Relaxed structures from a DFT study of the aqueous equilibrium [Hf(C2H5NO2)(OH)4(H2O)] ⇌ [Hf(C2H4NO2)(OH)4]⁻ + H2O + H⁺; ligand, in any protonation state: glycinate

They can include metastable forms and fragments. Learned potentials proposed many of the starting structures.

A dissolved species (2 C, 9 H, 1 Hf, 1 N and 6 O atoms, singlet), relaxed in B3LYP-D4 in a continuum of water:
19
pbc="F F F"
Hf -0.313 0.981 -0.661
N -0.882 -0.978 0.604
C 0.156 -2.02 0.532
C 1.061 -1.808 -0.678
O 1.828 -2.7 -1.052
O 0.982 -0.641 -1.235
H -1.091 -0.749 1.578
H -1.758 -1.326 0.204
H -0.265 -3.035 0.501
H 0.8 -1.957 1.422
O -1.609 0.623 -2.143
O -1.497 1.968 0.618
O 1.236 1.042 1.109
O 0.777 2.446 -1.522
H -2.543 0.871 -2.172
H 1.582 2.833 -1.153
H -1.858 1.737 1.482
H 2.17 0.876 0.9
H 1.222 1.836 1.666

A dissolved species (2 C, 11 H, 1 Hf, 1 N and 7 O atoms, singlet), relaxed in B3LYP-D4 in a continuum of water:
22
pbc="F F F"
Hf 0.999 1.107 0.546
N -0.873 -1.864 -0.908
C -1.747 -0.988 -1.72
C -1.809 0.447 -1.197
O -1.015 0.77 -0.248
O -2.624 1.212 -1.728
H -1.244 -1.99 0.041
H -0.799 -2.795 -1.334
H -1.35 -0.962 -2.745
H -2.761 -1.409 -1.755
O 1.452 2.528 -0.81
O 2.818 1.106 1.441
O 1.416 -0.558 -0.684
O 0.077 2.222 1.996
O 0.398 -0.653 2.023
H 2.242 -1.045 -0.558
H 0.392 -0.448 2.972
H 1.213 3.461 -0.717
H -0.88 2.27 2.124
H 3.079 0.507 2.154
H 0.118 -1.438 -0.822
H 0.897 -1.48 1.931

A dissolved species (2 C, 7 H, 1 Hf, 1 N and 5 O atoms, singlet), relaxed in B3LYP-D4 in a continuum of water:
16
pbc="F F F"
Hf 0.557 1.108 -0.041
N 0.239 -1.178 0.581
C -0.839 -1.815 -0.192
C -1.815 -0.763 -0.708
O -1.377 0.462 -0.675
O -2.919 -1.083 -1.147
H 1.108 -1.714 0.504
H 0.002 -1.173 1.578
H -1.385 -2.575 0.385
H -0.41 -2.311 -1.077
O 1.185 1.266 1.845
O 2.02 0.711 -1.316
O 0.076 2.991 -0.485
H 1.374 2.116 2.267
H 2.931 0.468 -1.096
H -0.748 3.49 -0.423

A dissolved species (2 C, 11 H, 1 Hf, 1 N and 7 O atoms, singlet), relaxed in B3LYP-D4 in a continuum of water:
22
pbc="F F F"
Hf 1.462 0.284 0.564
N -2.121 -0.614 -0.21
C -1.768 -1.274 -1.487
C -0.394 -0.862 -2.016
O 0.337 -0.123 -1.271
O -0.07 -1.273 -3.137
H -3.013 -0.973 0.149
H -2.224 0.402 -0.326
H -2.532 -1.048 -2.243
H -1.76 -2.361 -1.32
O 2.198 0.827 2.374
O -0.027 -0.982 1.366
O 2.269 1.867 -0.453
O 2.835 -1.151 0.218
O -0.273 1.868 0.928
H -1.352 -0.782 0.528
H 1.809 1.508 2.939
H -0.148 -1 2.326
H 1.966 2.182 -1.314
H 3.651 -1.014 -0.283
H 0.001 2.798 0.97
H -0.846 1.721 1.698

A dissolved species (2 C, 11 H, 1 Hf, 1 N and 7 O atoms, singlet), relaxed in B3LYP-D4 in a continuum of water:
22
pbc="F F F"
Hf 0.287 -1.301 1.032
N -0.59 1.926 -0.954
C 0.675 1.816 -1.684
C 1.291 0.418 -1.678
O 2.2 0.172 -2.481
O 0.855 -0.438 -0.823
H -1.335 1.433 -1.454
H -0.875 2.907 -0.914
H 0.593 2.136 -2.736
H 1.417 2.477 -1.205
O 0.739 -3.165 0.393
O -0.338 0.843 1.389
O -0.846 -1.859 2.601
O -1.758 -1.374 -0.107
O 2.007 -0.945 2.012
H 2.194 -0.126 2.492
H -2.552 -1.108 0.385
H 1.239 -3.354 -0.412
H -1.807 -1.914 2.677
H -1.113 1.003 1.948
H -0.49 1.345 0.471
H -1.795 -0.893 -0.951

A dissolved species (2 C, 11 H, 1 Hf, 1 N and 7 O atoms, singlet), relaxed in B3LYP-D4 in a continuum of water:
22
pbc="F F F"
Hf 0.69 1.444 -0.112
N -0.697 -2.091 -0.231
C -0.665 -2.192 1.245
C -0.666 -0.828 1.935
O -0.771 -0.808 3.167
O -0.556 0.21 1.192
H -1.573 -1.668 -0.56
H -0.629 -3.021 -0.659
H -1.525 -2.78 1.595
H 0.254 -2.722 1.533
O 1.882 2.37 -1.471
O -0.496 3.073 0.18
O 1.271 -0.441 -0.868
O 1.982 1.682 1.434
O -1.032 1.012 -1.672
H 0.12 -1.479 -0.588
H 2.6 1.921 -1.938
H -1.315 3.326 -0.265
H 1.653 -0.507 -1.754
H 1.769 1.347 2.316
H -1.463 1.771 -2.096
H -0.831 0.382 -2.382

A dissolved species (2 C, 13 H, 1 Hf, 1 N and 8 O atoms, singlet), relaxed in B3LYP-D4 in a continuum of water:
25
pbc="F F F"
Hf -1.241 -0.331 0.401
N 2.317 -0.124 -0.942
C 1.874 1.071 -1.695
C 0.777 1.858 -0.981
O 0.523 2.996 -1.39
O 0.177 1.28 -0.005
H 1.491 -0.806 -0.74
H 2.736 0.136 -0.041
H 1.474 0.736 -2.664
H 2.734 1.726 -1.886
O -2.982 0.823 0.432
O 0.259 -1.685 -0.385
O -1.429 0.892 2.443
O 0.483 -0.838 2.01
O -1.836 -0.395 -1.584
O -2.246 -1.904 1.236
H -1.245 -0.864 -2.187
H 0.9 -1.621 1.61
H -0.651 1.377 2.76
H -1.769 -2.72 1.44
H -3.487 0.817 -0.392
H 0.039 -2.24 -1.144
H 3.033 -0.635 -1.47
H -2.12 1.557 2.281
H 0.19 -1.108 2.895

A dissolved species (2 C, 9 H, 1 Hf, 1 N and 6 O atoms, singlet), relaxed in B3LYP-D4 in a continuum of water:
19
pbc="F F F"
Hf 0.55 -0.365 0.979
N -1.305 -0.159 -0.529
C -0.912 -0.399 -1.927
C 0.588 -0.192 -2.12
O 1.291 -0.157 -1.032
O 1.068 -0.103 -3.253
H -2.066 -0.785 -0.258
H -1.671 0.791 -0.422
H -1.463 0.234 -2.638
H -1.118 -1.448 -2.19
O 0.54 -2.364 0.922
O 2.32 -0.062 1.902
O -0.796 -0.018 2.418
O 0.44 1.965 0.674
H -0.027 -2.96 1.429
H 2.758 0.79 2.031
H -1.691 0.345 2.404
H 1.129 2.381 0.131
H 0.364 2.506 1.477

A dissolved species (2 C, 11 H, 1 Hf, 1 N and 7 O atoms, singlet), relaxed in B3LYP-D4 in a continuum of water:
22
pbc="F F F"
Hf 1.205 0.93 0.464
N -1.748 -0.859 -1.083
C -2.405 -1.065 0.227
C -1.443 -0.937 1.408
O -1.883 -1.213 2.532
O -0.247 -0.554 1.166
H -2.439 -0.879 -1.842
H -1.057 -1.593 -1.278
H -3.192 -0.305 0.341
H -2.879 -2.056 0.25
O 1.577 -0.673 -1.253
O 2.541 2.117 -0.496
O 2.61 -0.218 1.411
O -0.398 1.403 -0.828
O 0.762 2.273 1.901
H -1.231 0.09 -1.101
H 2.468 -1.054 -1.306
H 1.346 -0.403 -2.156
H 3.012 1.864 -1.301
H 2.456 -1.103 1.766
H -0.22 1.954 -1.603
H 1.166 2.281 2.78

A dissolved species (2 C, 11 H, 1 Hf, 1 N and 7 O atoms, singlet), relaxed in B3LYP-D4 in a continuum of water:
22
pbc="F F F"
Hf 0.274 0.304 0.357
N -0.046 0.148 -1.98
C -0.922 -0.953 -2.402
C -1.884 -1.298 -1.273
O -2.875 -2.009 -1.478
O -1.559 -0.819 -0.12
H 0.865 0.095 -2.442
H -0.445 1.048 -2.26
H -0.314 -1.85 -2.593
H -1.483 -0.726 -3.32
O -0.491 -0.84 2.292
O 1.523 -1.311 0.273
O 1.562 1.646 -0.511
O -1.011 1.767 1.035
O 1.566 0.893 2.239
H -0.301 -0.39 3.131
H -1.448 -1.002 2.281
H 1.56 -2.074 0.864
H 2.087 2.194 0.088
H -0.7 2.672 1.172
H 1.534 1.832 2.485
H 2.509 0.673 2.163

A dissolved species (2 C, 9 H, 1 Hf, 1 N and 6 O atoms, singlet), relaxed in B3LYP-D4 in a continuum of water:
19
pbc="F F F"
Hf -0.159 -1.491 1.317
N 0.834 2.392 -1.685
C -0.146 1.299 -1.907
C -0.149 0.316 -0.757
O -0.951 -0.657 -0.792
O 0.642 0.471 0.215
H 0.613 2.937 -0.84
H 0.84 3.043 -2.483
H -1.146 1.741 -2.021
H 0.114 0.777 -2.838
O 1.257 -2.387 0.16
O -1.514 -0.168 2.064
O -1.351 -3.121 1.409
O 0.991 -1.547 2.985
H 1.791 2.029 -1.572
H 1.715 -2.127 -0.648
H -1.833 0.694 1.77
H -2.225 -3.069 1.821
H 0.678 -1.133 3.801

A dissolved species with 12 outer waters (2 C, 33 H, 1 Hf, 1 N and 18 O atoms, singlet), relaxed in B3LYP-D4 in a continuum of water:
55
pbc="F F F"
Hf -0.493 -0.29 -0.479
N -0.569 -1.767 1.395
C 0.531 -2.742 1.427
C 1.574 -2.439 0.361
O 2.649 -3.067 0.346
O 1.276 -1.534 -0.498
H -0.557 -1.195 2.246
H -1.473 -2.249 1.363
H 0.157 -3.759 1.23
H 1.029 -2.766 2.407
O -1.626 -1.57 -1.536
O -1.997 0.728 0.412
O 0.934 0.891 0.893
O 0.084 0.946 -1.989
H -2.305 -1.242 -2.173
H 1 1.285 -2.124
H -1.989 1.157 1.293
H 1.9 0.862 0.656
H 0.699 1.85 1.008
O -1.423 3.167 -1.095
H -1.951 2.521 -0.586
H -0.813 2.559 -1.57
O 3.521 0.906 0.157
H 4.13 1.426 0.703
H 3.988 0.049 -0.041
O -1.713 2.14 2.833
H -2.411 2.664 3.254
H -1.122 2.785 2.38
O -3.531 -0.395 -3.193
H -3.898 0.094 -2.42
H -2.872 0.219 -3.594
O -4.396 0.803 -0.838
H -3.532 0.802 -0.345
H -4.637 1.737 -0.92
O 0.062 3.436 1.176
H 0.643 4.208 1.251
H -0.426 3.525 0.317
O 0.234 0.262 3.606
H 0.704 0.43 2.766
H -0.518 0.888 3.547
O -2.924 -3.372 0.066
H -3.803 -3.002 0.235
H -2.497 -2.731 -0.557
O -1.471 1.176 -4.185
H -1.685 2.118 -4.267
H -0.87 1.117 -3.394
O 3.241 -4.954 2.284
H 3.029 -4.268 1.609
H 4.096 -4.681 2.649
O 4.713 -1.444 -0.436
H 4.87 -1.503 -1.391
H 3.996 -2.099 -0.253
O 2.674 1.871 -2.283
H 2.72 2.839 -2.297
H 3.047 1.609 -1.407

A dissolved species with 12 outer waters (2 C, 33 H, 1 Hf, 1 N and 18 O atoms, singlet), relaxed in B3LYP-D4 in a continuum of water:
55
pbc="F F F"
Hf -0.64 -0.118 -0.033
N -1.402 -1.615 1.643
C -0.687 -2.9 1.629
C 0.043 -3.127 0.311
O 0.51 -4.23 0.025
O 0.155 -2.079 -0.449
H -1.309 -1.176 2.569
H -2.406 -1.787 1.498
H -1.356 -3.753 1.817
H 0.082 -2.909 2.417
O -2.144 -0.597 -1.345
O -1.653 1.308 0.965
O 1.041 -0.053 1.472
O 0.572 0.98 -1.254
H -2.94 -0.047 -1.386
H 1.406 0.594 -1.605
H -2.528 1.23 1.368
H 1.978 -0.011 1.107
H 0.917 0.677 2.129
O -1.165 -0.764 -3.943
H -0.851 0.163 -4.03
H -1.569 -0.769 -3.042
O 4.072 2.682 0.37
H 4.216 3.072 1.245
H 3.176 2.997 0.095
O 0.059 1.935 3.038
H 0.526 2.788 2.864
H -0.63 1.871 2.334
O 2.818 -0.323 -2.268
H 3.338 0.066 -2.986
H 2.257 -1.035 -2.678
O 3.468 -0.007 0.433
H 3.748 0.94 0.45
H 3.309 -0.195 -0.519
O -0.795 -0.386 4.363
H -1.551 -0.185 4.934
H -0.471 0.488 4.06
O -0.216 1.876 -3.707
H 0.018 1.626 -2.776
H -0.948 2.505 -3.624
O 1.053 -2.207 -3.082
H 0.759 -2.311 -2.15
H 0.304 -1.71 -3.494
O -4.19 -2.726 1.126
H -4.894 -2.079 0.97
H -3.838 -2.938 0.227
O 1.505 3.347 -0.374
H 1.389 3.977 -1.101
H 1.111 2.486 -0.69
O -2.959 -3.181 -1.292
H -2.647 -2.243 -1.387
H -3.53 -3.339 -2.058
O 1.349 4.216 2.237
H 1.353 3.974 1.28
H 0.787 5.003 2.298

A dissolved species with 12 outer waters (2 C, 35 H, 1 Hf, 1 N and 19 O atoms, singlet), relaxed in B3LYP-D4 in a continuum of water:
58
pbc="F F F"
Hf 0.929 0.393 0.479
N -2.227 -1.345 -0.65
C -1.54 -1.981 -1.795
C -0.215 -1.302 -2.123
O 0.111 -0.272 -1.44
O 0.47 -1.788 -3.036
H -3.072 -1.868 -0.395
H -2.505 -0.37 -0.865
H -2.188 -1.953 -2.681
H -1.34 -3.032 -1.545
O 1.545 1.058 2.273
O -0.219 -1.242 1.15
O 1.334 2.114 -0.683
O 2.659 -0.608 0.137
O -1.021 1.555 0.936
H -1.565 -1.317 0.184
H 1.081 1.664 2.891
H -0.437 -1.312 2.1
H 1.597 2.907 -0.193
H 2.905 -0.856 -0.781
H -1.711 1.522 0.233
H -1.456 1.3 1.789
O -0.616 -1.401 3.969
H 0.376 -1.371 4.062
H -0.916 -2.203 4.421
O -1.925 0.913 3.411
H -1.547 0.04 3.683
H -2.848 0.921 3.705
O -3.708 0.252 -3.646
H -3.364 0.624 -2.807
H -3.953 -0.659 -3.424
O -2.724 1.478 -1.26
H -2.022 2.024 -1.716
H -3.464 2.079 -1.083
O -0.66 2.776 -2.347
H -0.729 3.742 -2.379
H 0.085 2.577 -1.707
O 0.617 -3.741 0.646
H 0.016 -4.326 1.129
H 0.265 -2.82 0.804
O 2.983 -2.731 1.814
H 2.953 -1.955 1.195
H 2.216 -3.266 1.515
O 2.065 -1.104 3.894
H 1.95 -0.289 3.343
H 2.404 -1.765 3.244
O 3.165 -1.102 -2.615
H 2.239 -1.353 -2.834
H 3.179 -0.126 -2.746
O 0.733 1.701 -4.562
H 1.587 1.667 -4.082
H 0.13 2.078 -3.886
O 2.935 1.655 -2.796
H 2.4 1.871 -1.981
H 3.681 2.272 -2.801
O 0.124 2.626 4.112
H -0.707 2.124 3.942
H -0.057 3.525 3.799

A dissolved species with 12 outer waters (2 C, 35 H, 1 Hf, 1 N and 19 O atoms, singlet), relaxed in B3LYP-D4 in a continuum of water:
58
pbc="F F F"
Hf 1.687 1.08 0.179
N -2.005 0.24 -0.494
C -1.592 -0.372 -1.771
C -0.268 0.169 -2.289
O 0.356 1.016 -1.571
O 0.143 -0.261 -3.386
H -2.865 -0.227 -0.137
H -2.182 1.26 -0.6
H -2.372 -0.212 -2.529
H -1.482 -1.457 -1.628
O 2.761 1.173 1.927
O 0.191 0.029 1.18
O 2.796 2.593 -0.732
O 2.689 -0.458 -0.677
O 0.397 2.916 0.736
H -1.241 0.136 0.226
H 3.625 1.609 1.919
H -0.049 0.166 2.118
H 3.263 2.408 -1.559
H 2.877 -0.394 -1.639
H 0.848 3.785 0.574
H 0.002 2.949 1.658
O -2.474 -3.482 0.147
H -1.579 -3.177 0.487
H -2.689 -4.281 0.652
O -2.006 3.095 -0.734
H -2.622 3.614 -0.195
H -1.158 3.108 -0.236
O 2.288 0.125 4.332
H 2.512 0.526 3.442
H 2.667 0.73 4.987
O 0.347 -3.089 -3.285
H 0.223 -2.128 -3.428
H -0.546 -3.42 -3.027
O 1.916 4.994 -0.094
H 2.401 4.178 -0.414
H 2.492 5.39 0.576
O -4.197 -1.372 0.359
H -3.632 -2.185 0.346
H -4.447 -1.253 1.288
O 1.826 -3.066 -0.923
H 1.327 -3.075 -1.774
H 2.155 -2.138 -0.825
O -0.097 -2.666 0.993
H 0.578 -2.907 0.311
H -0.012 -1.679 1.064
O -0.669 3.007 3.163
H -1.61 3.233 3.122
H -0.636 2.083 3.518
O -0.351 0.425 3.93
H -0.915 -0.111 4.507
H 0.588 0.273 4.222
O -2.14 -4.039 -2.523
H -2.842 -3.563 -2.991
H -2.288 -3.837 -1.566
O 2.91 -0.216 -3.481
H 3.173 -1.043 -3.912
H 1.925 -0.201 -3.542

A dissolved species (2 C, 8 H, 1 Hf, 1 N and 6 O atoms, charge -1, singlet), relaxed in B3LYP-D4 in a continuum of water:
18
pbc="F F F"
Hf -1.183 0.064 0.422
N 0.906 0.974 -0.42
C 2.002 -0.001 -0.311
C 1.478 -1.438 -0.322
O 0.226 -1.588 -0.075
O 2.267 -2.374 -0.527
H 1.158 1.844 0.054
H 0.749 1.22 -1.4
H 2.512 0.136 0.655
H 2.759 0.117 -1.101
O -0.232 0.153 2.237
O -1.71 -0.072 -1.569
O -1.93 1.955 0.583
O -2.674 -1.148 1.129
H 0.662 -0.098 2.499
H -1.287 -0.645 -2.22
H -2.355 2.398 -0.164
H -3.347 -1.498 0.529

A dissolved species (2 C, 10 H, 1 Hf, 1 N and 7 O atoms, charge -1, singlet), relaxed in B3LYP-D4 in a continuum of water:
21
pbc="F F F"
Hf -0.94 -1.164 -0.495
N 0.475 1.932 0.387
C 1.835 1.509 0.777
C 2.085 0.009 0.606
O 3.207 -0.408 0.94
O 1.154 -0.72 0.134
H 0.232 1.652 -0.6
H 0.355 2.944 0.498
H 2.57 2.054 0.167
H 2.004 1.776 1.829
O -1.498 0.224 1.047
O -0.555 0.543 -1.708
O -0.885 -2.715 0.873
O -0.22 -2.43 -1.984
O -2.882 -1.429 -1.071
H -0.277 1.42 0.929
H -1.653 -0.152 1.924
H -1.305 0.901 -2.204
H -0.126 -2.923 1.433
H 0.021 -2.075 -2.85
H -3.596 -0.948 -0.63

A dissolved species (2 C, 10 H, 1 Hf, 1 N and 7 O atoms, charge -1, singlet), relaxed in B3LYP-D4 in a continuum of water:
21
pbc="F F F"
Hf -0.186 0.967 -0.062
N 0.479 -1.311 0.495
C 0.017 -2.304 -0.481
C -0.104 -1.671 -1.862
O -0.147 -0.39 -1.886
O -0.184 -2.395 -2.87
H 0.179 -1.573 1.436
H 1.502 -1.291 0.518
H 0.664 -3.193 -0.533
H -0.991 -2.646 -0.199
O 1.894 1.061 -0.216
O -0.409 2.795 0.942
O 0.258 0.764 2.338
O -0.759 2.177 -1.644
O -2.041 0.212 0.438
H 2.263 1.951 -0.294
H -2.254 -0.644 0.828
H -0.803 1.707 -2.487
H 1.172 0.544 2.579
H -0.699 3.535 0.392
H 0.15 1.705 2.568

A dissolved species (2 C, 8 H, 1 Hf, 1 N and 6 O atoms, charge -1, singlet), relaxed in B3LYP-D4 in a continuum of water:
18
pbc="F F F"
Hf 0.154 -1.228 0.236
N 0.36 0.807 -1.073
C 0.122 2.004 -0.252
C -0.767 1.69 0.952
O -0.877 0.45 1.268
O -1.3 2.621 1.577
H 1.27 0.869 -1.534
H -0.334 0.751 -1.823
H -0.318 2.835 -0.823
H 1.081 2.358 0.156
O 1.875 -0.555 1.128
O -1.654 -1.455 -0.736
O -0.196 -2.619 1.697
O 1.153 -2.249 -1.219
H 2.133 0.326 1.425
H -2.42 -0.876 -0.633
H -0.998 -3.16 1.675
H 0.716 -2.568 -2.02

A dissolved species (2 C, 8 H, 1 Hf, 1 N and 6 O atoms, charge -1, singlet), relaxed in B3LYP-D4 in a continuum of water:
18
pbc="F F F"
Hf -0.334 1.212 -0.117
N 0.738 -0.683 0.958
C 0.234 -1.962 0.435
C -0.308 -1.813 -0.987
O -0.571 -0.616 -1.371
O -0.497 -2.827 -1.678
H 0.628 -0.648 1.974
H 1.742 -0.601 0.779
H -0.612 -2.298 1.056
H 0.991 -2.76 0.456
O 0.241 2.417 1.426
O -1.996 0.559 0.896
O -1.398 2.434 -1.367
O 1.465 1.409 -1.1
H 1.089 2.882 1.418
H -2.382 -0.324 0.944
H -0.961 2.882 -2.104
H 1.93 0.74 -1.618

A dissolved species (2 C, 10 H, 1 Hf, 1 N and 7 O atoms, charge -1, singlet), relaxed in B3LYP-D4 in a continuum of water:
21
pbc="F F F"
Hf -0.268 1.515 0.487
N 0.697 -2.275 -0.109
C 0.366 -2.025 -1.514
C 0.551 -0.572 -1.95
O 0.512 -0.318 -3.165
O 0.73 0.315 -1.04
H 0.478 -3.245 0.126
H 1.702 -2.163 0.047
H -0.7 -2.261 -1.673
H 0.94 -2.657 -2.212
O -1.985 1.151 -0.616
O -0.555 -0.571 1.441
O 0.204 3.283 -0.418
O -1.449 2.234 2.006
O 1.471 1.499 1.602
H 1.75 0.812 2.221
H 1.032 3.747 -0.234
H -1.044 2.438 2.86
H -1.479 -0.851 1.528
H -2.872 1.238 -0.244
H -0.081 -1.295 0.857

A dissolved species (2 C, 8 H, 1 Hf, 1 N and 6 O atoms, charge -1, singlet), relaxed in B3LYP-D4 in a continuum of water:
18
pbc="F F F"
Hf 0.252 1.004 -0.586
N -0.52 -0.497 1.154
C 0.012 -1.856 0.971
C 0.359 -2.127 -0.493
O 0.538 -3.291 -0.877
O 0.485 -1.089 -1.245
H -1.542 -0.509 1.102
H -0.289 -0.148 2.086
H 0.952 -1.955 1.536
H -0.674 -2.636 1.333
O 1.152 1.766 -2.251
O -0.35 2.613 0.537
O -1.667 0.831 -1.348
O 2.023 0.938 0.454
H 0.704 1.812 -3.106
H -1.259 2.932 0.453
H -2.391 1.424 -1.109
H 2.214 0.789 1.388

A dissolved species with 12 outer waters (2 C, 32 H, 1 Hf, 1 N and 18 O atoms, charge -1, singlet), relaxed in B3LYP-D4 in a continuum of water:
54
pbc="F F F"
Hf 0.576 -0.353 0.163
N 0.447 1.724 -1.014
C -0.387 2.736 -0.35
C -1.203 2.147 0.794
O -0.834 0.995 1.225
O -2.155 2.79 1.27
H 1.41 2.064 -1.096
H 0.11 1.56 -1.97
H -1.071 3.232 -1.054
H 0.245 3.521 0.095
O 2.051 0.53 1.316
O -1.13 -0.951 -0.863
O 0.474 -2.013 1.397
O 1.899 -0.904 -1.284
H 1.889 0.797 2.247
H -1.785 -0.324 -1.245
H -0.306 -2.583 1.304
H 2.834 -0.976 -1.034
O 2.804 -3.405 1.469
H 2.78 -4.041 0.738
H 1.925 -2.941 1.431
O -1.089 -2.817 -2.789
H -1.107 -2.176 -2.023
H -0.725 -3.637 -2.423
O -2.467 -2.526 0.879
H -3.236 -2.944 0.465
H -2.055 -1.956 0.173
O 0.895 -1.126 -3.801
H 1.363 -1.024 -2.932
H 0.215 -1.808 -3.599
O -2.872 0.757 -2.197
H -3.193 1.585 -1.775
H -2.153 1.017 -2.813
O 4.256 -1.057 0.825
H 3.525 -0.433 1.055
H 3.861 -1.934 1.022
O -2.557 -0.514 2.836
H -2.03 0.127 2.311
H -2.649 -1.276 2.219
O -0.615 1.136 -3.78
H -0.501 1.627 -4.606
H -0.061 0.314 -3.869
O -3.936 3.009 -0.88
H -3.808 3.838 -1.365
H -3.352 3.084 -0.094
O 1.357 1.115 3.981
H 0.834 0.276 4.065
H 2.069 1.034 4.633
O -0.07 -1.22 3.977
H -1.002 -0.975 3.78
H 0.24 -1.549 3.097
O 3.312 2.53 -0.001
H 2.893 1.79 0.514
H 4.084 2.127 -0.425

A dissolved species with 12 outer waters (2 C, 32 H, 1 Hf, 1 N and 18 O atoms, charge -1, singlet), relaxed in B3LYP-D4 in a continuum of water:
54
pbc="F F F"
Hf 0.193 -0.69 -0.437
N 0.748 1.133 -1.882
C 0.76 2.422 -1.18
C -0.044 2.379 0.112
O -0.455 1.22 0.49
O -0.241 3.424 0.754
H 1.674 0.96 -2.298
H 0.088 1.166 -2.672
H 0.383 3.248 -1.803
H 1.791 2.682 -0.893
O 1.951 -0.311 0.554
O -1.799 -0.755 -1.063
O -0.209 -2.167 0.969
O 0.871 -1.83 -1.977
H 1.968 0.054 1.464
H -2.529 -0.335 -0.561
H -0.997 -2.701 0.767
H 0.781 -1.586 -2.908
O -3.915 0.207 0.574
H -4.471 -0.567 0.747
H -3.368 0.315 1.389
O -1.9 2.557 4.628
H -1.842 2.062 5.459
H -2.053 1.87 3.931
O 4.225 -0.876 -0.738
H 4.003 -1.77 -1.081
H 3.423 -0.639 -0.194
O 3.17 -3.254 -1.804
H 3.046 -3.958 -1.151
H 2.292 -2.789 -1.853
O 0.561 3.098 3.417
H -0.263 2.956 3.936
H 0.24 3.254 2.502
O 3.577 0.711 -2.877
H 3.589 0.139 -3.659
H 3.86 0.123 -2.13
O 1.731 0.569 3.251
H 0.998 -0.063 3.42
H 1.316 1.462 3.312
O -1.037 1.296 -4.342
H -1.504 0.439 -4.177
H -0.453 1.12 -5.095
O -0.395 -1.262 3.435
H -0.313 -1.694 2.53
H -0.499 -1.979 4.077
O -2.359 -1 -3.644
H -2.159 -0.938 -2.664
H -1.916 -1.809 -3.941
O -2.642 -3.281 -0.422
H -2.257 -3.91 -1.051
H -2.356 -2.39 -0.75
O -2.12 0.715 2.617
H -1.64 -0.055 3.004
H -1.504 1.024 1.91
